Relaxed structures from a DFT study of the (-111) twin boundary in monoclinic HfO2

They can include metastable forms and reference structures, such as a clean host or a free molecule. Learned potentials proposed many of the starting structures, and made any amorphous part.

One form of the boundary (40 Hf and 80 O atoms), relaxed in r2SCAN:
120
Lattice="6.7285 0 0 3.2239 6.5272 0 3.0351 1.2752 31.4417" pbc="T T T"
Hf 4.965 6.196 0.096
O 6.913 5.305 0.229
Hf 6.723 3.269 0.344
O 6.962 1.077 0.652
O 4.738 4.182 0.868
O 1.935 3.36 1.237
O 4.791 0.75 1.906
O 5.203 6.486 2.291
O 6.484 3.043 2.491
Hf 6.715 0.852 2.802
O 3.025 5.346 2.881
Hf 4.971 4.459 3.058
Hf 8.458 3.817 3.227
O 3.679 2.9 3.379
Hf 3.52 0.86 3.5
O 6.926 5.201 3.785
O 1.508 1.773 4.028
O 5.457 0.94 4.411
O 4.729 4.912 5.056
O 8.676 4.098 5.372
O 3.254 0.625 5.623
O 6.475 2.949 5.969
Hf 6.693 4.992 5.957
Hf 1.668 2.08 6.07
Hf 5.185 1.391 6.47
O 7.193 0.584 6.735
Hf 3.514 4.949 6.682
O 3.446 2.741 6.936
O 8.309 5.828 7.163
O 5.424 5.203 7.523
O 5.335 2.23 8.329
O 8.09 3.235 8.552
O 3.46 4.591 8.87
O 6.764 6.887 9.002
Hf 3.389 2.433 9.155
Hf 8.235 5.396 9.321
Hf 4.934 5.986 9.532
O 9.672 6.849 9.728
Hf 6.654 2.389 9.814
O 6.376 4.573 10.114
O 1.839 1.5 10.356
O 4.618 2.533 10.751
O 8.577 4.826 11.294
O 4.644 5.678 11.673
O 6.841 2.595 11.975
Hf 6.618 4.782 12.248
O 6.823 6.83 12.306
Hf 1.63 1.181 12.495
Hf 4.867 1.863 12.687
O 2.908 2.728 12.892
Hf 9.851 4.766 12.904
O 9.613 6.949 13.223
O 5.102 3.884 13.457
O 7.913 4.709 13.815
O 1.846 0.697 14.481
O 4.644 1.557 14.856
O 10.088 4.98 15.069
Hf 6.628 0.641 15.373
O 6.823 2.683 15.454
Hf 4.868 3.576 15.638
Hf 8.12 4.227 15.803
O 6.165 5.119 15.987
Hf 6.359 7.161 16.069
O 2.9 2.822 16.373
O 8.344 6.245 16.585
O 11.141 7.106 16.961
O 5.075 3.094 17.627
O 7.885 3.919 17.985
O 3.374 0.853 18.219
Hf 3.137 3.037 18.537
O 10.08 5.074 18.55
Hf 8.12 5.94 18.755
Hf 11.358 6.621 18.947
O 6.164 0.972 19.136
Hf 6.37 3.021 19.194
O 6.146 5.208 19.466
O 8.344 2.125 19.769
O 4.41 2.977 20.147
O 8.369 5.269 20.691
O 11.148 6.303 21.086
O 6.612 3.229 21.327
Hf 6.333 5.413 21.627
O 3.316 0.954 21.713
Hf 8.054 1.816 21.909
Hf 4.752 2.406 22.12
Hf 9.599 5.369 22.287
O 6.224 0.915 22.44
O 9.527 3.211 22.572
O 4.897 4.567 22.89
O 7.652 5.572 23.113
O 7.564 2.6 23.919
O 4.679 1.975 24.278
O 9.541 5.062 24.506
O 5.795 7.219 24.707
Hf 9.473 2.853 24.76
Hf 7.802 6.412 24.972
Hf 11.319 5.722 25.371
Hf 6.295 2.811 25.485
O 6.512 4.853 25.473
O 9.733 7.177 25.818
O 4.311 3.704 26.07
O 8.259 2.89 26.386
O 7.53 6.863 27.031
O 11.48 6.03 27.413
O 6.061 2.601 27.657
Hf 9.468 6.942 27.942
O 9.309 4.902 28.063
Hf 4.53 3.985 28.214
Hf 8.016 3.343 28.384
O 9.962 2.456 28.56
Hf 6.272 6.95 28.639
O 6.503 4.759 28.951
O 7.785 1.317 29.151
O 8.196 7.052 29.536
O 11.053 4.442 30.205
O 8.25 3.62 30.574
O 6.025 6.725 30.79
Hf 6.265 4.533 31.098
O 6.074 2.497 31.212
Hf 8.022 1.606 31.345

One form of the boundary (88 Hf and 176 O atoms), relaxed in r2SCAN:
264
Lattice="10.2331 -6.5272 0 3.2239 6.5272 0 -3.1841 2.089 34.6905" pbc="T T T"
O 4.794 -1.328 0.326
O 11.516 -1.316 0.328
O 8.721 -2.114 0.721
O 5.219 4.396 0.703
O 9.991 -5.539 0.921
O 6.484 0.987 0.913
Hf 6.744 -1.205 1.224
Hf 3.232 5.31 1.216
O 6.548 -3.236 1.364
O 3.041 3.28 1.365
Hf 8.485 -4.123 1.51
Hf 4.983 2.392 1.49
Hf 1.741 1.718 1.664
Hf 8.472 1.735 1.666
O 3.69 0.826 1.775
O 10.419 0.84 1.801
Hf 3.492 -1.201 1.912
Hf 10.223 -1.19 1.919
O 10.465 -3.394 2.247
O 6.967 3.132 2.247
O 1.511 -0.296 2.444
O 8.235 -0.26 2.456
O 5.44 -1.097 2.793
O 12.165 -1.106 2.779
O 8.273 -3.708 3.505
O 4.794 2.787 3.488
O 2.006 1.953 3.842
O 8.727 2.027 3.885
O 3.255 -1.416 4.058
O 9.983 -1.392 4.07
Hf 10.231 -3.631 4.387
Hf 6.733 2.919 4.399
O 10.045 -5.666 4.476
O 6.531 0.891 4.535
Hf 1.726 -0.012 4.644
Hf 8.477 0.048 4.662
Hf 5.264 -0.729 4.781
Hf 11.936 -0.704 4.775
O 7.21 -1.548 4.899
O 3.692 4.956 4.889
Hf 3.483 2.942 5.036
Hf 7.02 -3.57 5.133
O 3.737 0.7 5.364
O 10.407 0.738 5.486
O 1.565 3.772 5.512
O 4.951 -2.7 5.644
O 8.955 -3.62 5.966
O 5.442 3.085 6.015
O 8.272 0.606 6.718
O 12.212 -0.487 6.793
O 1.553 0.481 6.773
O 5.493 -0.433 6.905
O 6.862 -3.094 7.238
O 10.199 -1.787 7.224
O 3.219 2.633 7.169
Hf 3.597 0.492 7.387
Hf 10.226 0.165 7.573
Hf 1.845 4.051 7.895
Hf 8.742 -2.986 7.964
Hf 5.152 -2.434 8.009
O 3.247 -1.421 8.013
Hf 5.071 3.44 7.993
Hf -0.039 0.429 8.124
Hf 6.875 0.459 8.247
O 8.342 -5.01 8.309
O 3.75 4.93 8.253
O 7.002 2.587 8.449
O 0.339 2.579 8.489
O 4.899 1.401 8.641
O 8.62 -0.717 8.798
O 11.722 -0.786 9.153
O 5.827 -1.039 9.265
O 5.743 -3.575 9.799
O 2.29 3.092 9.821
O 8.571 -2.965 10.144
O 0.519 0.445 10.177
O 5.108 3.639 10.217
O 7.208 0.635 10.41
Hf 0.365 2.658 10.674
Hf 7.065 2.697 10.73
O 3.378 0.618 10.838
Hf 8.717 -0.951 10.924
O 3.955 -1.81 11.042
Hf 2.038 -0.945 11.01
O 10.082 0.613 11.003
Hf 5.312 -0.273 11.117
Hf 1.739 6.177 11.113
O 10.605 -1.918 11.196
Hf 7.041 -3.899 11.317
Hf 3.54 2.641 11.332
O 6.83 -1.65 11.74
O 9.043 -4.858 11.839
O 3.297 4.888 11.751
O 5.466 1.746 11.911
O 1.658 2.279 12.215
O 8.361 2.459 12.268
O 2.218 -1.11 12.966
O 8.922 -1.085 13
O 5.04 -0.475 13.307
O 1.525 6.049 13.345
O 7.292 -3.614 13.479
O 3.75 2.938 13.497
Hf 7.038 -1.382 13.846
Hf 3.501 5.134 13.865
Hf 8.776 -5.002 14.088
O 0.464 0.616 14.117
O 7.182 0.64 14.103
Hf 5.267 1.543 14.1
O -0.132 3.106 14.222
Hf 1.784 2.187 14.265
Hf 8.522 2.197 14.277
O 6.58 3.121 14.27
Hf 3.552 -1.405 14.541
Hf 10.241 -1.408 14.519
O 3.292 0.8 14.868
O 10.011 0.809 14.882
O 5.523 -2.331 15.046
O 2.01 4.187 15.045
O 8.332 -1.636 15.425
O 4.844 4.912 15.406
O -1.286 1.274 16.114
O 5.445 1.254 16.12
O 1.529 1.972 16.483
O 8.256 1.977 16.494
O 3.774 -1.159 16.658
O 10.494 -1.156 16.657
Hf 3.522 1.056 17.003
Hf 10.252 1.053 17.006
O 3.692 3.07 17.23
O 7.195 -3.46 17.258
Hf 5.272 -2.556 17.272
Hf 1.759 3.974 17.256
Hf 8.514 -1.885 17.434
Hf 5.001 4.645 17.418
O 3.078 5.549 17.432
O 6.581 -0.981 17.461
Hf 0.021 1.036 17.684
Hf 6.751 1.033 17.688
O -0.221 3.245 18.033
O 6.499 3.248 18.033
O 2.017 0.112 18.196
O 8.744 0.117 18.208
O 4.828 0.835 18.571
O 11.559 0.815 18.576
O 5.429 -2.823 19.284
O 1.941 3.725 19.266
O 8.262 -2.098 19.645
O 4.75 4.42 19.644
O 0.262 1.28 19.808
O 6.981 1.289 19.822
Hf 6.721 3.494 20.149
Hf 0.032 3.497 20.172
O 3.693 -1.032 20.421
Hf 1.751 -0.108 20.413
Hf 8.489 -0.098 20.425
O 10.405 -1.017 20.469
Hf 5.006 0.546 20.591
O 3.091 1.449 20.587
O 9.809 1.473 20.573
Hf 1.497 7.091 20.603
Hf 6.772 -3.045 20.825
Hf 3.235 3.471 20.844
O 6.523 -0.849 21.193
O 2.981 5.703 21.211
O 8.748 -3.96 21.346
O 5.233 2.564 21.383
O 1.351 3.174 21.69
O 8.055 3.199 21.725
O 1.912 -0.37 22.423
O 8.615 -0.19 22.476
O 4.807 0.343 22.78
O 6.976 -2.799 22.94
O 1.23 6.947 22.852
O 3.443 3.739 22.951
Hf 6.733 -0.552 23.359
Hf 3.232 5.988 23.373
O -0.332 4.007 23.494
Hf 8.534 -4.088 23.577
Hf 4.961 2.362 23.573
O 6.318 3.899 23.649
O 0.19 1.476 23.688
Hf 8.235 3.034 23.681
Hf 1.556 3.04 23.766
O 6.894 1.471 23.852
Hf 3.208 -0.608 23.961
Hf 9.908 -0.569 24.016
O 3.065 1.454 24.28
O 5.165 -1.55 24.474
O 9.754 1.644 24.513
O 1.702 5.054 24.547
O 7.983 -1.003 24.87
O 4.53 5.664 24.892
O 4.445 3.128 25.425
O -1.449 2.875 25.537
O 1.652 2.806 25.893
O 5.374 0.688 26.049
O 3.271 -0.498 26.242
O 9.934 -0.49 26.202
O 6.523 -2.841 26.437
Hf 3.398 1.63 26.443
O 1.931 7.099 26.381
Hf 10.312 1.66 26.567
Hf 5.202 -1.351 26.697
O 7.026 3.51 26.678
Hf 5.121 4.523 26.681
Hf 1.531 5.075 26.726
Hf 8.428 -1.962 26.795
Hf 0.047 1.924 27.117
Hf 6.676 1.597 27.304
O 7.054 -0.544 27.521
O 0.074 3.876 27.467
O 3.411 5.183 27.452
O 4.78 2.522 27.786
O 8.72 1.608 27.917
O -1.939 2.576 27.897
O 2.001 1.483 27.973
O 4.831 -0.996 28.675
O 1.318 5.709 28.725
O 5.322 4.789 29.046
O 8.708 -1.683 29.179
O -0.134 1.351 29.204
O 6.536 1.389 29.327
Hf 3.253 5.659 29.557
Hf 6.79 -0.853 29.654
O 6.581 -2.867 29.801
O 3.063 3.637 29.791
Hf -1.663 2.793 29.916
Hf 5.009 2.818 29.91
Hf 1.796 2.041 30.029
Hf 8.547 2.101 30.047
O 3.742 1.198 30.156
O 0.228 7.755 30.215
Hf 3.54 -0.83 30.292
Hf 0.041 5.72 30.303
O 0.29 3.481 30.62
O 7.018 3.505 30.632
O 1.546 0.062 30.806
O 8.267 0.136 30.848
O 5.479 -0.698 31.203
O 2 5.797 31.185
O -1.892 3.195 31.911
O 4.833 3.186 31.898
O 2.038 2.349 32.234
O 8.762 2.385 32.247
O 3.306 -1.043 32.444
O -0.193 5.483 32.444
Hf 0.05 3.279 32.771
Hf 6.781 3.29 32.778
O -0.146 1.249 32.889
O 6.582 1.263 32.916
Hf 1.801 0.354 33.025
Hf 8.532 0.371 33.026
Hf 5.29 -0.303 33.201
Hf 1.788 6.212 33.181
O 7.232 -1.191 33.325
O 3.725 5.325 33.327
Hf 7.041 -3.221 33.475
Hf 3.529 3.294 33.466
O 3.789 1.102 33.777
O 0.282 7.628 33.77
O 5.054 -2.307 33.988
O 1.552 4.203 33.969
O -1.243 3.405 34.363
O 5.479 3.417 34.365

One form of the boundary (80 Hf and 160 O atoms), relaxed in r2SCAN:
240
Lattice="10.2331 -6.5272 0 3.2239 6.5272 0 -3.0592 -1.4182 31.4833" pbc="T T T"
Hf 5.109 -0.328 0.078
Hf 11.83 -0.33 0.074
Hf 6.86 -3.257 0.348
O 7.059 -1.218 0.27
Hf 3.366 3.267 0.346
O 3.552 5.309 0.257
O 3.601 1.076 0.656
O 10.319 1.077 0.655
O 4.88 -2.34 0.861
O 11.603 -2.344 0.859
O 8.805 -3.207 1.244
O 5.31 3.329 1.233
O 1.422 0.804 1.907
O 8.133 0.808 1.915
O 5.356 -0.016 2.274
O 12.066 -0.038 2.257
O 6.627 -3.461 2.512
O 3.114 3.048 2.489
O 3.154 -1.166 2.838
O 9.869 -1.183 2.836
Hf 3.373 0.872 2.829
Hf 10.089 0.853 2.792
Hf 11.833 -2.055 3.023
Hf 5.098 -2.02 3.04
Hf 8.591 -2.728 3.231
Hf 5.095 3.792 3.237
O 10.551 -3.61 3.407
O 7.078 2.932 3.389
Hf 10.359 -5.66 3.458
Hf 6.839 0.914 3.509
O 7.066 -1.291 3.819
O 3.571 5.205 3.754
O 8.375 -4.778 4.031
O 4.87 1.786 4.037
O 2.079 0.93 4.432
O 8.826 0.871 4.41
O 4.856 -1.413 5.012
O 11.589 -1.434 4.978
O 5.385 4.129 5.321
O 8.785 -2.481 5.37
O 10.098 -5.884 5.583
O 6.655 0.973 5.698
Hf 6.83 -1.635 5.915
Hf 3.38 5.004 5.906
O 6.693 -3.668 6.012
O 3.182 2.95 6.012
Hf 8.686 -4.505 6.184
Hf 8.595 1.3 6.384
Hf 1.719 1.477 6.409
Hf 5.094 2.167 6.396
Hf 10.36 -1.56 6.567
Hf 3.543 -1.381 6.639
O 10.484 -3.603 6.735
O 10.464 0.571 6.812
O 3.652 0.704 6.905
O 8.294 -0.71 7.075
O 1.543 -0.575 7.148
O 5.459 -1.891 7.355
O 2.06 4.798 7.399
O 5.973 3.559 7.621
O 9.126 -5.283 8.203
O 5.622 1.148 8.248
O 8.46 1.878 8.455
O 1.753 1.873 8.581
O 10.349 -1.23 8.763
O 3.796 -1.093 8.917
O 7.388 -3.397 9.024
Hf 7.247 -5.531 9.066
O 3.828 3.089 9.108
Hf 3.705 0.993 9.153
Hf 5.377 -2.562 9.29
Hf 1.899 3.949 9.286
Hf 1.956 -1.968 9.514
Hf 8.616 -1.905 9.702
O 0.006 -1.039 9.705
O 6.706 -1.025 9.73
Hf 0.194 0.992 9.773
Hf 6.905 1.022 9.783
O 10.184 -3.342 10.126
O 6.734 3.176 10.145
O 8.891 0.153 10.344
O 2.148 0.106 10.355
O 8.448 -5.625 10.667
O 4.976 0.977 10.728
O 5.688 -3.025 11.336
O 2.153 3.517 11.335
O 1.737 -2.222 11.666
O 8.451 -2.183 11.725
O 0.41 1.221 11.937
O 7.158 1.225 11.973
Hf 3.728 -3.109 12.247
Hf 10.469 -3.113 12.249
O 3.907 -1.075 12.37
O 10.622 -1.069 12.36
Hf 1.948 -0.186 12.476
Hf 8.679 -0.145 12.529
Hf 8.699 -6.043 12.687
Hf 5.195 0.487 12.706
O 3.237 1.369 12.835
O 6.757 -5.151 12.854
Hf 3.443 3.402 12.916
Hf 6.932 -3.117 12.95
O -0.021 -0.936 13.235
O 6.708 -0.931 13.267
O 8.929 -4.017 13.447
O 5.423 2.514 13.459
O 5.015 -3.225 13.84
O 1.511 3.301 13.831
O 2.153 -0.614 14.491
O 8.889 -0.602 14.513
O 8.466 -6.321 14.869
O 4.959 0.214 14.882
O 7.19 -2.899 15.097
O 3.678 3.634 15.08
Hf 0.219 -0.706 15.385
Hf 6.951 -0.702 15.412
O 0.407 1.33 15.516
O 7.134 1.332 15.514
Hf 5.185 2.229 15.646
Hf 8.694 -4.306 15.654
Hf 5.213 -3.647 15.837
Hf 1.704 2.888 15.83
O 3.264 -2.75 15.969
O 9.991 -2.749 15.967
Hf 3.447 -0.716 16.072
Hf 10.179 -0.712 16.099
O 6.72 -5.053 16.404
O 3.208 1.48 16.386
O 5.439 -1.632 16.602
O 1.932 4.903 16.614
O 1.509 -0.817 16.971
O 8.245 -0.804 16.992
O 5.383 1.807 17.644
O 8.886 -4.719 17.652
O 4.975 -3.932 18.025
O 1.469 2.599 18.036
O 3.69 -0.488 18.216
O 10.419 -0.482 18.248
Hf 3.466 1.699 18.533
Hf 6.955 -4.82 18.567
O 7.16 -2.787 18.649
O 3.64 3.733 18.63
Hf 5.203 -1.905 18.777
Hf 1.698 4.625 18.797
Hf 1.719 -1.273 18.955
Hf 8.45 -1.232 19.008
O -0.224 -0.35 19.123
O 6.491 -0.344 19.114
Hf -0.071 1.694 19.235
Hf 6.669 1.691 19.237
O 3.24 -2.643 19.51
O 9.988 -2.639 19.547
O 1.947 0.764 19.758
O 8.66 0.804 19.817
O 8.245 -4.935 20.149
O 4.709 1.607 20.147
O 5.422 -2.395 20.756
O 1.95 4.207 20.816
O 1.507 -1.572 21.139
O 8.249 -1.525 21.128
O 3.664 -4.595 21.339
O 0.214 1.923 21.357
Hf 3.493 -2.44 21.7
Hf 10.204 -2.41 21.71
O 3.692 -0.393 21.754
O 10.391 -0.379 21.778
Hf 1.781 0.486 21.782
Hf 8.442 0.55 21.969
Hf 8.499 -5.367 22.198
Hf 5.021 1.144 22.194
Hf 6.693 -2.411 22.331
O 6.57 -4.507 22.375
Hf 3.151 4.113 22.417
O 3.01 1.979 22.46
O 6.602 -0.325 22.567
O 0.049 -0.189 22.72
O 8.645 -3.291 22.902
O 1.938 -3.296 23.029
O 4.776 -2.566 23.235
O 1.272 3.864 23.28
O 4.425 -4.978 23.863
O 8.338 -6.216 24.085
O 4.939 0.473 24.129
O 8.855 -0.843 24.335
O 2.103 -0.708 24.408
O 6.746 -2.123 24.579
O -0.066 -1.989 24.672
O -0.086 2.185 24.748
Hf 6.855 -0.037 24.844
Hf 0.038 0.142 24.917
Hf 5.303 -3.585 25.088
Hf 8.678 -2.895 25.074
Hf 1.803 -2.718 25.099
Hf 1.711 3.087 25.3
O 7.216 -4.368 25.471
O 3.705 2.25 25.472
Hf 7.018 -6.422 25.577
Hf 3.568 0.217 25.568
O 3.743 -2.391 25.785
O 0.299 4.466 25.9
O 1.613 1.063 26.113
O 5.013 -5.547 26.163
O -1.192 0.015 26.505
O 5.542 -0.005 26.471
O 1.571 -2.289 27.074
O 8.319 -2.349 27.051
O 5.528 -3.204 27.446
O 2.022 3.359 27.452
O 6.827 -6.623 27.729
O 3.332 -0.127 27.664
Hf 3.559 -2.332 27.974
Hf 0.039 4.241 28.026
O 3.32 -4.35 28.094
O -0.153 2.192 28.077
Hf 5.303 -5.21 28.246
Hf 1.807 1.31 28.252
Hf 5.3 0.602 28.443
Hf -1.435 0.637 28.46
O 7.244 -0.252 28.646
O 0.528 -0.236 28.647
Hf 0.309 -2.271 28.692
Hf 7.024 -2.29 28.655
O 7.284 -4.466 28.995
O 3.77 2.043 28.972
O -1.669 -1.38 29.226
O 5.041 -1.403 29.21
O 2.264 -2.227 29.568
O 8.976 -2.222 29.577
O 5.088 -4.747 30.25
O 1.593 1.788 30.239
O -1.206 0.926 30.624
O 5.517 0.922 30.622
O 0.079 -2.496 30.829
O 6.797 -2.494 30.827
Hf 7.032 -4.685 31.137
Hf 3.538 1.838 31.135
O 6.846 -6.727 31.226
O 3.339 -0.2 31.214
Hf -1.432 -1.089 31.41
Hf 5.289 -1.09 31.405

One form of the boundary (44 Hf and 88 O atoms), relaxed in r2SCAN:
132
Lattice="6.7285 0 0 3.2239 6.5272 0 -2.8592 2.0097 34.7829" pbc="T T T"
O 8.018 5.189 0.325
O 5.218 4.402 0.714
O 6.484 0.986 0.917
Hf 3.242 5.314 1.215
O 3.047 3.286 1.387
Hf 4.983 2.397 1.509
Hf 1.744 1.723 1.667
O 3.688 0.828 1.777
Hf 6.715 5.329 1.914
O 6.97 3.131 2.244
O 4.733 6.25 2.454
O 8.664 5.436 2.777
O 4.799 2.764 3.506
O 1.991 2.001 3.881
O 6.481 5.102 4.059
Hf 6.739 2.91 4.392
O 6.553 0.873 4.538
Hf 4.959 6.529 4.674
Hf 8.469 5.804 4.761
O 3.693 4.949 4.888
Hf 3.481 2.94 5.09
O 3.732 0.709 5.342
O 1.504 3.829 5.629
O 5.471 3.054 5.988
O 1.598 0.447 6.763
O 8.676 6.109 6.832
O 3.232 2.623 7.164
Hf 3.635 0.468 7.391
O 6.568 5.032 7.902
Hf 5.199 3.447 7.965
Hf 1.873 4.083 7.962
O 3.853 4.894 8.111
Hf 3.305 6.906 8.207
O 0.442 2.571 8.481
O 4.985 1.452 8.554
O 1.923 5.648 9.309
O 2.439 3.028 9.841
O 5.256 3.62 10.215
O 4.009 6.969 10.214
Hf 0.53 2.632 10.679
O 6.761 7.081 10.947
Hf 5.433 5.521 11.096
Hf 1.939 6.146 11.183
Hf 3.714 2.578 11.329
O 7.306 4.578 11.282
O 3.485 4.85 11.815
O 5.705 1.643 11.864
O 1.826 2.265 12.246
O 5.588 5.427 13.062
O 1.696 6.019 13.421
O 3.947 2.874 13.499
Hf 3.673 5.093 13.92
Hf 5.437 1.497 14.143
O 3.845 7.108 14.179
Hf 1.957 2.138 14.278
O 0.038 3.072 14.253
Hf 6.933 5.069 14.59
O 6.671 7.297 14.93
O 2.187 4.124 15.087
O 5.007 4.822 15.461
O -1.126 1.257 16.164
O 1.689 1.939 16.539
O 7.162 5.326 16.697
Hf 3.68 1.021 17.052
O 3.851 3.026 17.332
Hf 1.928 3.926 17.309
Hf 5.166 4.611 17.474
O 3.242 5.51 17.451
Hf 3.413 7.516 17.731
O -0.069 3.211 18.086
O 5.404 6.598 18.244
O 8.219 7.28 18.619
O 2.087 3.715 19.322
O 4.906 4.412 19.696
O 0.423 1.24 19.852
Hf 0.16 3.468 20.193
O 7.056 5.465 20.53
Hf 5.136 6.399 20.505
O 3.248 1.429 20.604
Hf 1.656 7.04 20.64
Hf 3.42 3.443 20.863
O 3.146 5.663 21.284
O 5.397 2.518 21.362
O 1.505 3.11 21.72
O 5.267 6.272 22.537
O 1.388 6.894 22.919
O 3.608 3.687 22.968
O -0.213 3.959 23.501
Hf 3.38 5.959 23.454
Hf 5.154 2.391 23.6
Hf 1.66 3.016 23.687
O 0.332 1.456 23.836
Hf 6.563 5.905 24.104
O 3.084 1.568 24.569
O 1.837 4.917 24.568
O 4.654 5.508 24.942
O 5.17 2.889 25.474
O 2.108 7.085 26.229
O 6.651 5.966 26.302
Hf 3.789 1.631 26.575
O 3.241 3.642 26.671
Hf 5.22 4.454 26.821
Hf 1.894 5.09 26.817
O 0.525 3.505 26.881
Hf 3.458 8.069 27.392
O 3.861 5.914 27.619
O -1.583 2.428 27.951
O 5.495 8.089 28.02
O 1.623 5.483 28.795
O 5.589 4.708 29.154
O 3.361 7.828 29.441
Hf 3.612 5.597 29.693
O 3.4 3.588 29.895
Hf -1.376 2.733 30.022
Hf 2.134 2.008 30.109
O 0.54 7.664 30.245
Hf 0.354 5.627 30.391
O 0.612 3.435 30.724
O 5.102 6.536 30.902
O 2.294 5.773 31.277
O -1.57 3.101 32.006
O 2.36 2.287 32.329
O 0.123 5.406 32.539
Hf 0.378 3.208 32.869
O 3.405 7.709 33.006
Hf 5.349 6.814 33.116
Hf 2.11 6.14 33.274
O 4.046 5.251 33.396
Hf 3.851 3.223 33.568
O 0.609 7.551 33.865
O 1.875 4.135 34.069
O -0.925 3.348 34.458

One form of the boundary (44 Hf and 88 O atoms), relaxed in r2SCAN:
132
Lattice="6.7285 0 0 3.2239 6.5272 0 3.2266 2.412 34.4377" pbc="T T T"
O 3.036 1.963 0.336
O 6.962 1.15 0.709
O 4.734 4.248 0.913
Hf 4.978 2.055 1.229
O 8.013 6.548 1.333
Hf 3.232 5.659 1.48
Hf 6.711 4.997 1.66
O 8.67 4.103 1.81
Hf 1.732 2.068 1.919
O 5.206 6.403 2.224
O 6.476 2.986 2.45
O 3.687 2.14 2.821
O 9.759 6.126 3.469
O 6.971 5.27 3.833
O 1.489 1.877 4.048
O 4.744 4.14 4.411
Hf 4.941 6.177 4.391
Hf 6.717 3.298 4.641
Hf 3.454 2.608 4.783
Hf 8.469 6.194 5.043
O 5.452 1.747 5.055
O 3.251 0.6 5.51
O 8.692 3.977 5.454
O 3.698 6.221 5.997
O 6.418 4.198 6.533
O 3.738 2.814 7.061
O 8.162 6.156 7.081
O 1.491 1.698 7.242
Hf 3.377 0.83 7.634
Hf 8.332 3.699 7.626
Hf 4.989 4.093 8.009
Hf 9.944 6.962 8.017
O 3.103 4.962 8.401
O 6.552 2.895 8.563
O 5.351 6.077 8.582
O 4.808 0.934 9.108
O 2.087 2.958 9.646
O 4.863 3.864 10.135
O 7.081 0.713 10.189
Hf 6.859 2.931 10.601
O 7.065 5.011 10.59
Hf 5.066 5.871 10.861
Hf 8.33 6.562 11.001
O 3.134 0.877 11.228
Hf 3.329 2.913 11.252
O 9.83 5.141 11.597
O 5.36 2.007 11.81
O 8.148 2.859 12.175
O 5.299 5.409 12.823
O 8.088 6.254 13.193
O 3.593 3.14 13.42
Hf 10.072 5.334 13.724
O 10.281 7.367 13.843
Hf 5.099 1.736 13.982
Hf 8.348 2.4 14.167
O 6.402 3.288 14.302
Hf 6.593 5.32 14.417
O 6.344 7.514 14.735
O 8.575 4.418 14.934
O 4.651 5.217 15.306
O 5.302 1.317 15.979
O 8.101 2.128 16.358
O 6.829 5.543 16.559
Hf 3.36 1.213 16.875
O 3.549 3.245 17.001
Hf 8.332 4.135 17.141
Hf 4.847 4.804 17.297
O 9.63 5.694 17.437
Hf 9.819 7.726 17.563
O 6.35 3.396 17.879
O 5.078 6.811 18.08
O 7.877 7.623 18.459
O 8.528 3.723 19.131
O 4.604 4.522 19.504
O 6.835 1.425 19.703
Hf 6.585 3.619 20.021
O 6.777 5.652 20.136
Hf 4.831 6.539 20.27
Hf 8.08 7.203 20.456
O 2.898 1.572 20.595
Hf 3.107 3.606 20.714
O 9.585 5.799 21.018
O 5.091 2.685 21.244
O 7.879 3.53 21.614
O 5.031 6.08 22.263
O 7.819 6.932 22.628
O 3.349 3.798 22.841
Hf 9.85 6.026 23.185
O 10.045 8.062 23.21
Hf 4.849 2.377 23.436
Hf 8.113 3.068 23.576
O 6.114 3.928 23.848
Hf 6.32 6.008 23.837
O 2.874 1.699 24.249
O 8.316 5.075 24.303
O 11.092 5.981 24.792
O 8.37 8.005 25.33
O 7.828 2.862 25.856
O 6.627 6.044 25.875
O 10.076 3.978 26.037
Hf 3.235 1.977 26.421
Hf 8.19 4.846 26.429
Hf 4.847 5.24 26.812
Hf 9.802 8.109 26.804
O 11.688 7.241 27.195
O 5.017 2.783 27.357
O 9.441 6.126 27.377
O 6.761 4.742 27.905
O 9.48 2.718 28.44
O 9.928 8.339 28.928
O 4.487 4.962 28.984
Hf 4.71 2.745 29.395
O 7.727 7.192 29.382
Hf 9.725 6.332 29.655
Hf 6.462 5.641 29.797
Hf 8.238 2.762 30.047
O 8.435 4.799 30.026
O 11.689 7.062 30.39
O 6.208 3.669 30.605
O 3.42 2.813 30.969
O 9.492 6.8 31.616
O 6.703 5.953 31.988
O 7.973 2.537 32.214
Hf 11.447 6.872 32.519
O 4.509 4.836 32.628
Hf 6.468 3.942 32.778
Hf 9.947 3.28 32.958
O 5.166 2.391 33.104
Hf 8.201 6.884 33.209
O 8.445 4.691 33.524
O 6.217 7.789 33.728
O 10.143 6.976 34.102
